Relaxed surfaces of TlNiCo2S6 (P-31m)

Miller indices refer to the conventional cell with roughly a = 5.7 Å, c = 7.4 Å. A slab's termination, or an adsorbate's site, needn't be the most stable one. Unless it was free, the lattice is the bulk crystal's, which may come from another functional.

A (0001) slab (8 Co, 4 Ni, 24 S and 4 Tl atoms), relaxed in RPBE:
40
Lattice="5.893 0 0 0 10.207 0 0 0 29.3239" pbc="T T F"
Tl 0.013 0 7.483
S 3.936 3.385 9.737
S 0.93 5.103 9.734
S 3.936 6.822 9.737
S 3.904 0 9.758
S 0.997 1.739 9.76
S 0.997 8.467 9.76
Ni 0.002 0 10.924
Co 2.957 1.73 10.942
Co 5.873 3.434 10.945
Ni 2.934 5.103 10.888
Co 5.873 6.773 10.945
Co 2.957 8.477 10.942
S 1.97 0 12.076
S 4.897 1.717 12.077
S 1.961 3.4 12.072
S 4.918 5.103 12.077
S 1.961 6.807 12.072
S 4.897 8.49 12.077
Tl 0.032 0 14.643
Tl 2.915 5.103 14.681
S 3.922 0 17.247
S 3.942 3.387 17.247
S 0.976 5.103 17.248
S 3.942 6.82 17.247
S 0.986 1.704 17.252
S 0.986 8.503 17.252
Ni 0.013 0 18.435
Co 2.966 1.67 18.379
Co 5.882 3.374 18.382
Ni 2.944 5.103 18.4
Co 5.882 6.833 18.382
Co 2.966 8.537 18.379
S 2.017 0 19.59
S 4.903 1.718 19.587
S 1.949 3.364 19.564
S 4.936 5.103 19.566
S 1.949 6.843 19.564
S 4.903 8.489 19.587
Tl 2.933 5.103 21.841

A (0001) slab with H added as an adsorbate (16 Co, 1 H, 8 Ni, 48 S and 8 Tl atoms), relaxed in RPBE with the first 42 atoms held:
81
Lattice="5.893 10.207 0 -5.893 10.207 0 0 0 29.3239" pbc="T T F"
Tl -5.88 10.207 6.233
Tl 0.013 10.207 6.233
S 0.997 1.739 8.51
S 0.93 5.103 8.484
S -1.957 6.822 8.487
S 3.936 6.822 8.487
S 0.997 8.467 8.51
S -1.989 10.207 8.508
S 3.904 10.207 8.508
S 0.997 11.946 8.51
S -1.957 13.592 8.487
S 3.936 13.592 8.487
S 0.93 15.31 8.484
S 0.997 18.674 8.51
Ni 2.934 5.103 9.638
Ni 2.934 15.31 9.638
Co -0.02 3.434 9.695
Co -0.02 6.773 9.695
Co -2.936 8.477 9.692
Co 2.957 8.477 9.692
Ni -5.891 10.207 9.674
Ni 0.002 10.207 9.674
Co -2.936 11.937 9.692
Co 2.957 11.937 9.692
Co -0.02 13.641 9.695
Co -0.02 16.98 9.695
S 1.961 3.4 10.822
S -0.975 5.103 10.827
S 1.961 6.807 10.822
S -0.996 8.49 10.827
S 4.897 8.49 10.827
S -3.923 10.207 10.826
S 1.97 10.207 10.826
S -0.996 11.924 10.827
S 4.897 11.924 10.827
S 1.961 13.607 10.822
S -0.975 15.31 10.827
S 1.961 17.014 10.822
Tl 2.915 5.103 13.431
Tl -5.861 10.207 13.393
Tl 0.032 10.207 13.393
Tl 2.915 15.31 13.431
S -1.929 3.39 16.012
S 0.994 5.104 16.013
S -1.926 6.825 16.023
S -4.882 8.49 16.018
S 1.01 8.505 16.018
S -1.929 10.207 16.016
S -4.882 11.924 16.018
S 1.01 11.909 16.018
S -1.926 13.589 16.023
S 0.994 15.31 16.013
S -1.929 17.024 16.012
S 3.958 10.207 16.055
Co 0.01 3.386 17.159
Ni -2.926 5.094 17.169
Co 0.017 6.825 17.155
Co -2.868 8.471 17.176
Co 2.962 8.524 17.15
Ni 0.032 10.207 17.211
Ni 5.885 10.207 17.216
Co -2.868 11.943 17.176
Co 2.962 11.89 17.15
Co 0.017 13.589 17.155
Ni -2.926 15.319 17.169
Co 0.01 17.028 17.159
S -0.986 1.722 18.349
S -0.933 5.098 18.341
S -3.92 6.819 18.342
S 1.971 6.843 18.332
S -3.857 10.207 18.263
S -3.92 13.595 18.342
S 1.971 13.571 18.332
S -0.933 15.316 18.341
S -0.986 18.692 18.349
S -0.958 8.474 18.367
S 2.012 10.207 18.365
S -0.958 11.94 18.367
H -3.846 10.207 19.633
Tl -2.913 5.068 20.605
Tl -2.913 15.346 20.605

A (0001) slab with H added as an adsorbate (16 Co, 1 H, 8 Ni, 48 S and 8 Tl atoms), relaxed in RPBE with the first 42 atoms held:
81
Lattice="5.893 10.207 0 -5.893 10.207 0 0 0 29.3239" pbc="T T F"
Tl -5.88 10.207 6.233
Tl 0.013 10.207 6.233
S 0.997 1.739 8.51
S 0.93 5.103 8.484
S -1.957 6.822 8.487
S 3.936 6.822 8.487
S 0.997 8.467 8.51
S -1.989 10.207 8.508
S 3.904 10.207 8.508
S 0.997 11.946 8.51
S -1.957 13.592 8.487
S 3.936 13.592 8.487
S 0.93 15.31 8.484
S 0.997 18.674 8.51
Ni 2.934 5.103 9.638
Ni 2.934 15.31 9.638
Co -0.02 3.434 9.695
Co -0.02 6.773 9.695
Co -2.936 8.477 9.692
Co 2.957 8.477 9.692
Ni -5.891 10.207 9.674
Ni 0.002 10.207 9.674
Co -2.936 11.937 9.692
Co 2.957 11.937 9.692
Co -0.02 13.641 9.695
Co -0.02 16.98 9.695
S 1.961 3.4 10.822
S -0.975 5.103 10.827
S 1.961 6.807 10.822
S -0.996 8.49 10.827
S 4.897 8.49 10.827
S -3.923 10.207 10.826
S 1.97 10.207 10.826
S -0.996 11.924 10.827
S 4.897 11.924 10.827
S 1.961 13.607 10.822
S -0.975 15.31 10.827
S 1.961 17.014 10.822
Tl 2.915 5.103 13.431
Tl -5.861 10.207 13.393
Tl 0.032 10.207 13.393
Tl 2.915 15.31 13.431
S -2.107 10.207 15.936
S 0.933 1.711 15.983
S 0.934 5.112 16.01
S -1.973 6.806 15.994
S -1.973 13.608 15.994
S 0.934 15.302 16.01
S 0.933 18.703 15.983
S 3.871 6.861 16.052
S 0.936 8.561 16.141
S 3.878 10.207 16.091
S 0.936 11.853 16.141
S 3.871 13.553 16.052
Co -0.038 3.368 17.146
Co -2.982 8.544 17.061
Ni -0.234 10.207 17.145
Co -2.982 11.87 17.061
Co -0.038 17.046 17.146
Ni 2.907 5.104 17.168
Co -0.05 6.812 17.174
Ni 5.878 10.207 17.196
Co -0.05 13.602 17.174
Ni 2.907 15.31 17.168
Co 2.956 8.526 17.285
Co 2.956 11.888 17.285
S 1.928 3.351 18.296
S -0.992 5.091 18.339
S -1.064 8.488 18.35
S -3.92 10.207 18.319
S -1.064 11.926 18.35
S -0.992 15.323 18.339
S 1.928 17.063 18.296
S -0.979 1.745 18.367
S 1.904 6.806 18.373
S 1.904 13.607 18.373
S -0.979 18.669 18.367
S 2.25 10.207 18.711
H 3.266 10.207 19.623
Tl -2.985 5.181 20.608
Tl -2.985 15.233 20.608

A (0001) slab with CO added as an adsorbate (1 C, 16 Co, 8 Ni, 1 O, 48 S and 8 Tl atoms), relaxed in RPBE with the first 42 atoms held:
82
Lattice="5.893 10.207 0 -5.893 10.207 0 0 0 29.3239" pbc="T T F"
Tl -5.88 10.207 6.233
Tl 0.013 10.207 6.233
S 0.997 1.739 8.51
S 0.93 5.103 8.484
S -1.957 6.822 8.487
S 3.936 6.822 8.487
S 0.997 8.467 8.51
S -1.989 10.207 8.508
S 3.904 10.207 8.508
S 0.997 11.946 8.51
S -1.957 13.592 8.487
S 3.936 13.592 8.487
S 0.93 15.31 8.484
S 0.997 18.674 8.51
Ni 2.934 5.103 9.638
Ni 2.934 15.31 9.638
Co -0.02 3.434 9.695
Co -0.02 6.773 9.695
Co -2.936 8.477 9.692
Co 2.957 8.477 9.692
Ni -5.891 10.207 9.674
Ni 0.002 10.207 9.674
Co -2.936 11.937 9.692
Co 2.957 11.937 9.692
Co -0.02 13.641 9.695
Co -0.02 16.98 9.695
S 1.961 3.4 10.822
S -0.975 5.103 10.827
S 1.961 6.807 10.822
S -0.996 8.49 10.827
S 4.897 8.49 10.827
S -3.923 10.207 10.826
S 1.97 10.207 10.826
S -0.996 11.924 10.827
S 4.897 11.924 10.827
S 1.961 13.607 10.822
S -0.975 15.31 10.827
S 1.961 17.014 10.822
Tl 2.915 5.103 13.431
Tl -5.861 10.207 13.393
Tl 0.032 10.207 13.393
Tl 2.915 15.31 13.431
S 0.973 1.707 16.006
S 0.964 5.107 16.002
S -1.963 6.824 16.001
S 3.929 6.825 16.004
S 0.974 8.508 16.007
S -1.983 10.21 16
S 3.91 10.211 16.003
S 0.973 11.915 16.007
S -1.964 13.597 16.001
S 3.928 13.597 16.003
S 0.963 15.315 16.004
S 0.973 18.715 16.008
Co -0.023 3.377 17.137
Co -0.021 6.836 17.136
Co -2.937 8.541 17.133
Co 2.953 8.541 17.136
Co -2.94 11.88 17.131
Co 2.952 11.88 17.136
Co -0.024 13.587 17.137
Co -0.024 17.045 17.139
Ni 0 0.004 17.192
Ni 2.931 5.108 17.156
Ni 0.001 10.211 17.19
Ni 2.932 15.314 17.156
S 1.938 3.368 18.317
S -0.968 5.107 18.321
S 1.937 6.846 18.318
S -1.001 8.492 18.342
S 4.89 8.492 18.345
S -3.889 10.211 18.344
S 2.003 10.211 18.347
S -1.002 11.929 18.341
S 4.89 11.929 18.344
S 1.937 13.576 18.319
S -0.97 15.314 18.322
S 1.938 17.054 18.319
Tl 2.925 5.088 20.613
Tl 2.925 15.319 20.596
C -2.439 11.611 22.355
O -2.326 10.5 22.579

A (0001) slab with CO added as an adsorbate (1 C, 16 Co, 8 Ni, 1 O, 48 S and 8 Tl atoms), relaxed in RPBE with the first 42 atoms held:
82
Lattice="5.893 10.207 0 -5.893 10.207 0 0 0 29.3239" pbc="T T F"
Tl -5.88 10.207 6.233
Tl 0.013 10.207 6.233
S 0.997 1.739 8.51
S 0.93 5.103 8.484
S -1.957 6.822 8.487
S 3.936 6.822 8.487
S 0.997 8.467 8.51
S -1.989 10.207 8.508
S 3.904 10.207 8.508
S 0.997 11.946 8.51
S -1.957 13.592 8.487
S 3.936 13.592 8.487
S 0.93 15.31 8.484
S 0.997 18.674 8.51
Ni 2.934 5.103 9.638
Ni 2.934 15.31 9.638
Co -0.02 3.434 9.695
Co -0.02 6.773 9.695
Co -2.936 8.477 9.692
Co 2.957 8.477 9.692
Ni -5.891 10.207 9.674
Ni 0.002 10.207 9.674
Co -2.936 11.937 9.692
Co 2.957 11.937 9.692
Co -0.02 13.641 9.695
Co -0.02 16.98 9.695
S 1.961 3.4 10.822
S -0.975 5.103 10.827
S 1.961 6.807 10.822
S -0.996 8.49 10.827
S 4.897 8.49 10.827
S -3.923 10.207 10.826
S 1.97 10.207 10.826
S -0.996 11.924 10.827
S 4.897 11.924 10.827
S 1.961 13.607 10.822
S -0.975 15.31 10.827
S 1.961 17.014 10.822
Tl 2.915 5.103 13.431
Tl -5.861 10.207 13.393
Tl 0.032 10.207 13.393
Tl 2.915 15.31 13.431
S 0.968 5.154 15.916
S 3.901 13.606 15.891
S -1.988 6.834 16.019
S 1.009 8.574 16.008
S 3.984 10.232 16.022
S 0.906 11.874 16.01
S -2.034 13.53 16.027
S 0.909 15.269 16.013
S -1.901 17.054 15.984
S 0.933 1.748 16.081
S -4.83 8.564 16.4
S -2.124 10.151 16.405
Co 2.899 11.941 17.036
Co -0.074 3.49 17.077
Ni 2.925 5.138 17.102
Co 0.011 6.862 17.085
Co 3.007 8.557 17.113
Ni 2.9 15.266 17.131
Co -0.073 13.518 17.155
Co -0.026 16.966 17.236
Ni -0.001 10.203 17.29
Co -3.062 11.983 17.341
Ni -0.063 0.123 17.352
Co -2.901 8.356 17.587
S -1.003 5.169 18.25
S 1.857 3.553 18.323
S 1.972 6.864 18.269
S 2.033 10.239 18.322
S 4.755 12.092 18.317
S 1.896 13.551 18.293
S -1.027 15.261 18.333
S 4.881 8.488 18.384
S -1.049 11.926 18.418
S -0.845 8.365 18.474
S 1.918 16.786 18.454
S -4.307 10.872 18.868
C -3.434 9.264 19.169
O -3.298 8.968 20.348
Tl 2.951 5.206 20.637
Tl -2.156 6.557 20.879
